Relaxed crystal structures

Na3Li3Sc2F12 (Ia-3d), relaxed in r2SCAN:
{"group": "Ia-3d", "cell": {"a": 12.484}, "sites": [["Na", "24c", 0.125, 0, 0.25], ["Li", "24d", 0.375, 0, 0.25], ["Sc", "16a", 0, 0, 0], ["F", "96h", 0.0305, 0.0524, 0.6496]]}

CsLi2AcF6 (Fm-3m), relaxed in r2SCAN:
{"group": "Fm-3m", "cell": {"a": 7.993}, "sites": [["Cs", "4a", 0, 0, 0], ["Ac", "4b", 0.5, 0.5, 0.5], ["Li", "8c", 0.25, 0.25, 0.25], ["F", "24d", 0, 0.25, 0.25]]}

LiRaF3 (P63/mmc), relaxed in r2SCAN:
{"group": "P6_3/mmc", "cell": {"a": 5.762, "c": 14.121}, "sites": [["Ra", "2b", 0, 0, 0.25], ["Ra", "4f", "1/3", "2/3", 0.0864], ["Li", "2a", 0, 0, 0], ["Li", "4f", "1/3", "2/3", 0.8392], ["F", "6h", 0.5057, 0.0114, 0.25], ["F", "12k", 0.8332, 0.6664, 0.0826]]}

LiRaF3 (P63/mmc), relaxed in r2SCAN:
{"group": "P6_3/mmc", "cell": {"a": 5.761, "c": 9.423}, "sites": [["Ra", "2a", 0, 0, 0], ["Ra", "2c", "1/3", "2/3", 0.25], ["Li", "4f", "1/3", "2/3", 0.6183], ["F", "6g", 0.5, 0, 0], ["F", "6h", 0.8279, 0.6558, 0.25]]}
